Relaxed structures from a DFT study of SiH adsorbed on Cu(111)

They can include metastable forms and reference structures, such as a clean host or a free molecule. Learned potentials proposed many of the starting structures, and made any amorphous part.

A slab (Cu64HSi), relaxed in rev-vdW-DF2 with the first 32 atoms held:
66
Lattice="10.2041 0 0 -5.102 8.837 0 0 0 22.5" pbc="T T F"
Cu 1.276 0.736 6
Cu 3.826 0.736 6
Cu 6.378 0.736 6
Cu 8.929 0.736 6
Cu 0 2.946 6
Cu 2.551 2.946 6
Cu 5.102 2.946 6
Cu 7.653 2.946 6
Cu -1.276 5.155 6
Cu 1.275 5.155 6
Cu 3.826 5.155 6
Cu 6.378 5.155 6
Cu -2.551 7.364 6
Cu 0 7.364 6
Cu 2.551 7.364 6
Cu 5.102 7.364 6
Cu 0 0 8.083
Cu 2.551 0 8.083
Cu 5.102 0 8.083
Cu 7.653 0 8.083
Cu -1.276 2.209 8.083
Cu 1.275 2.209 8.083
Cu 3.826 2.209 8.083
Cu 6.378 2.209 8.083
Cu -2.551 4.418 8.083
Cu 0 4.418 8.083
Cu 2.551 4.418 8.083
Cu 5.102 4.418 8.083
Cu -3.827 6.628 8.083
Cu -1.276 6.628 8.083
Cu 1.276 6.628 8.083
Cu 3.826 6.628 8.083
Cu 2.528 1.493 10.149
Cu 5.064 1.495 10.146
Cu -1.307 3.699 10.148
Cu 1.251 3.696 10.147
Cu 3.798 3.692 10.149
Cu 6.345 3.705 10.147
Cu -2.583 5.909 10.143
Cu -0.031 5.909 10.147
Cu -1.311 8.115 10.145
Cu -0.021 1.489 10.162
Cu 7.612 1.49 10.164
Cu 2.527 5.902 10.161
Cu 5.067 5.905 10.165
Cu -3.855 8.124 10.165
Cu 1.24 8.128 10.164
Cu 3.796 8.119 10.156
Cu 3.781 0.66 12.218
Cu 8.89 0.757 12.221
Cu -0.057 2.973 12.216
Cu 2.444 3.01 12.235
Cu 5.138 3.023 12.222
Cu 7.634 2.974 12.216
Cu -1.315 5.177 12.218
Cu 1.224 5.191 12.217
Cu 6.355 5.198 12.218
Cu -2.599 7.36 12.217
Cu -0.032 7.364 12.215
Cu 2.514 7.389 12.22
Cu 5.058 7.391 12.221
Cu 1.243 0.76 12.253
Cu 6.324 0.768 12.257
Cu 3.79 5.177 12.251
Si 3.806 2.214 13.86
H 3.8 2.218 15.362

A slab (Cu64HSi), relaxed in rev-vdW-DF2 with the first 32 atoms held:
66
Lattice="10.2041 0 0 -5.102 8.837 0 0 0 22.5" pbc="T T F"
Cu 1.276 0.736 6
Cu 3.826 0.736 6
Cu 6.378 0.736 6
Cu 8.929 0.736 6
Cu 0 2.946 6
Cu 2.551 2.946 6
Cu 5.102 2.946 6
Cu 7.653 2.946 6
Cu -1.276 5.155 6
Cu 1.275 5.155 6
Cu 3.826 5.155 6
Cu 6.378 5.155 6
Cu -2.551 7.364 6
Cu 0 7.364 6
Cu 2.551 7.364 6
Cu 5.102 7.364 6
Cu 0 0 8.083
Cu 2.551 0 8.083
Cu 5.102 0 8.083
Cu 7.653 0 8.083
Cu -1.276 2.209 8.083
Cu 1.275 2.209 8.083
Cu 3.826 2.209 8.083
Cu 6.378 2.209 8.083
Cu -2.551 4.418 8.083
Cu 0 4.418 8.083
Cu 2.551 4.418 8.083
Cu 5.102 4.418 8.083
Cu -3.827 6.628 8.083
Cu -1.276 6.628 8.083
Cu 1.276 6.628 8.083
Cu 3.826 6.628 8.083
Cu -0.035 1.489 10.147
Cu -1.299 3.702 10.15
Cu 1.238 3.704 10.146
Cu -2.576 5.906 10.146
Cu -0.029 5.901 10.15
Cu 2.519 5.914 10.147
Cu 5.071 5.909 10.148
Cu -3.857 8.119 10.148
Cu 3.795 8.119 10.143
Cu 2.516 1.499 10.164
Cu 5.072 1.49 10.157
Cu 7.625 1.496 10.166
Cu 3.786 3.699 10.164
Cu 6.357 3.698 10.162
Cu -1.299 8.111 10.162
Cu 1.241 8.114 10.166
Cu 1.243 0.738 12.216
Cu 8.881 0.734 12.218
Cu 3.791 0.759 12.221
Cu 6.334 0.761 12.221
Cu -0.045 2.874 12.221
Cu 5.065 2.965 12.221
Cu -1.388 5.22 12.234
Cu 1.315 5.229 12.222
Cu 3.809 5.182 12.216
Cu 6.319 5.181 12.216
Cu -2.603 7.401 12.216
Cu 2.529 7.406 12.218
Cu 5.063 7.386 12.218
Cu 2.501 2.975 12.255
Cu 7.62 2.968 12.253
Cu -0.036 7.381 12.253
Si -0.024 4.431 13.86
H -0.027 4.432 15.362

A slab (Cu64HSi), relaxed in rev-vdW-DF2 with the first 32 atoms held:
66
Lattice="10.2041 0 0 -5.102 8.837 0 0 0 22.5" pbc="T T F"
Cu 1.276 0.736 6
Cu 3.826 0.736 6
Cu 6.378 0.736 6
Cu 8.929 0.736 6
Cu 0 2.946 6
Cu 2.551 2.946 6
Cu 5.102 2.946 6
Cu 7.653 2.946 6
Cu -1.276 5.155 6
Cu 1.275 5.155 6
Cu 3.826 5.155 6
Cu 6.378 5.155 6
Cu -2.551 7.364 6
Cu 0 7.364 6
Cu 2.551 7.364 6
Cu 5.102 7.364 6
Cu 0 0 8.083
Cu 2.551 0 8.083
Cu 5.102 0 8.083
Cu 7.653 0 8.083
Cu -1.276 2.209 8.083
Cu 1.275 2.209 8.083
Cu 3.826 2.209 8.083
Cu 6.378 2.209 8.083
Cu -2.551 4.418 8.083
Cu 0 4.418 8.083
Cu 2.551 4.418 8.083
Cu 5.102 4.418 8.083
Cu -3.827 6.628 8.083
Cu -1.276 6.628 8.083
Cu 1.276 6.628 8.083
Cu 3.826 6.628 8.083
Cu 7.617 1.489 10.146
Cu -1.314 3.704 10.145
Cu 6.354 3.702 10.149
Cu -2.58 5.902 10.15
Cu -0.032 5.915 10.146
Cu 2.519 5.909 10.148
Cu 5.077 5.906 10.146
Cu 1.243 8.119 10.143
Cu 3.795 8.119 10.147
Cu -0.036 1.5 10.164
Cu 2.52 1.491 10.157
Cu 5.073 1.497 10.166
Cu 1.234 3.699 10.164
Cu 3.805 3.698 10.162
Cu -3.851 8.111 10.162
Cu -1.31 8.115 10.165
Cu 6.329 0.734 12.217
Cu 8.895 0.739 12.216
Cu 1.238 0.76 12.221
Cu 3.782 0.763 12.221
Cu 7.606 2.874 12.219
Cu 2.512 2.966 12.221
Cu -1.238 5.231 12.22
Cu 1.257 5.183 12.216
Cu 3.768 5.182 12.216
Cu 6.267 5.219 12.235
Cu -0.023 7.407 12.217
Cu 2.511 7.387 12.218
Cu 5.049 7.401 12.216
Cu -0.053 2.976 12.257
Cu 5.068 2.969 12.252
Cu -2.588 7.383 12.251
Si 7.634 4.426 13.86
H 7.634 4.419 15.362

A slab (Cu64HSi), relaxed in rev-vdW-DF2 with the first 32 atoms held:
66
Lattice="10.2041 0 0 -5.102 8.837 0 0 0 22.5" pbc="T T F"
Cu 1.276 0.736 6
Cu 3.826 0.736 6
Cu 6.378 0.736 6
Cu 8.929 0.736 6
Cu 0 2.946 6
Cu 2.551 2.946 6
Cu 5.102 2.946 6
Cu 7.653 2.946 6
Cu -1.276 5.155 6
Cu 1.275 5.155 6
Cu 3.826 5.155 6
Cu 6.378 5.155 6
Cu -2.551 7.364 6
Cu 0 7.364 6
Cu 2.551 7.364 6
Cu 5.102 7.364 6
Cu 0 0 8.083
Cu 2.551 0 8.083
Cu 5.102 0 8.083
Cu 7.653 0 8.083
Cu -1.276 2.209 8.083
Cu 1.275 2.209 8.083
Cu 3.826 2.209 8.083
Cu 6.378 2.209 8.083
Cu -2.551 4.418 8.083
Cu 0 4.418 8.083
Cu 2.551 4.418 8.083
Cu 5.102 4.418 8.083
Cu -3.827 6.628 8.083
Cu -1.276 6.628 8.083
Cu 1.276 6.628 8.083
Cu 3.826 6.628 8.083
Cu 5.07 1.491 10.133
Cu -0.033 1.496 10.151
Cu 2.526 1.49 10.15
Cu 7.612 1.492 10.154
Cu -1.315 3.697 10.161
Cu 1.255 3.694 10.165
Cu 3.799 3.695 10.15
Cu 6.348 3.702 10.152
Cu -2.579 5.907 10.153
Cu -0.032 5.918 10.161
Cu 2.515 5.908 10.151
Cu 5.072 5.908 10.157
Cu -3.856 8.119 10.157
Cu -1.308 8.117 10.152
Cu 1.239 8.126 10.154
Cu 3.791 8.121 10.154
Cu 3.701 0.696 12.222
Cu 6.393 0.728 12.239
Cu 1.211 0.758 12.217
Cu 8.901 0.759 12.217
Cu -0.039 2.97 12.219
Cu 7.611 2.973 12.246
Cu 5.075 3.074 12.222
Cu -1.312 5.176 12.218
Cu 1.235 5.177 12.219
Cu 3.776 5.201 12.217
Cu 6.347 5.206 12.217
Cu -2.61 7.365 12.217
Cu -0.044 7.387 12.246
Cu 2.518 7.377 12.217
Cu 5.058 7.39 12.227
Cu 2.527 2.959 12.261
Si 5.009 1.527 13.86
H 5.009 1.527 15.362

A slab (Cu64HSi), relaxed in rev-vdW-DF2 with the first 32 atoms held:
66
Lattice="10.2041 0 0 -5.102 8.837 0 0 0 22.5" pbc="T T F"
Cu 1.276 0.736 6
Cu 3.826 0.736 6
Cu 6.378 0.736 6
Cu 8.929 0.736 6
Cu 0 2.946 6
Cu 2.551 2.946 6
Cu 5.102 2.946 6
Cu 7.653 2.946 6
Cu -1.276 5.155 6
Cu 1.275 5.155 6
Cu 3.826 5.155 6
Cu 6.378 5.155 6
Cu -2.551 7.364 6
Cu 0 7.364 6
Cu 2.551 7.364 6
Cu 5.102 7.364 6
Cu 0 0 8.083
Cu 2.551 0 8.083
Cu 5.102 0 8.083
Cu 7.653 0 8.083
Cu -1.276 2.209 8.083
Cu 1.275 2.209 8.083
Cu 3.826 2.209 8.083
Cu 6.378 2.209 8.083
Cu -2.551 4.418 8.083
Cu 0 4.418 8.083
Cu 2.551 4.418 8.083
Cu 5.102 4.418 8.083
Cu -3.827 6.628 8.083
Cu -1.276 6.628 8.083
Cu 1.276 6.628 8.083
Cu 3.826 6.628 8.083
Cu -0.029 1.483 10.149
Cu 2.519 1.496 10.146
Cu 5.07 1.49 10.148
Cu 7.628 1.487 10.147
Cu 3.795 3.7 10.143
Cu 6.346 3.701 10.148
Cu 5.066 5.907 10.146
Cu -3.865 8.123 10.146
Cu 3.803 8.121 10.149
Cu -1.3 3.693 10.162
Cu 1.241 3.696 10.166
Cu -2.586 5.918 10.164
Cu -0.031 5.909 10.156
Cu 2.522 5.915 10.166
Cu -1.317 8.118 10.164
Cu 1.254 8.116 10.162
Cu 1.314 0.814 12.219
Cu 3.808 0.764 12.216
Cu 6.319 0.763 12.216
Cu 8.819 0.8 12.236
Cu 2.529 2.989 12.217
Cu 5.063 2.968 12.217
Cu 7.601 2.982 12.216
Cu -1.313 5.179 12.221
Cu 1.231 5.181 12.221
Cu 3.778 5.152 12.217
Cu 6.344 5.157 12.216
Cu 5.055 7.292 12.219
Cu -0.039 7.384 12.221
Cu -0.037 2.964 12.252
Cu -2.604 7.395 12.257
Cu 2.517 7.387 12.252
Si 10.189 0.009 13.86
H 10.188 0.009 15.362
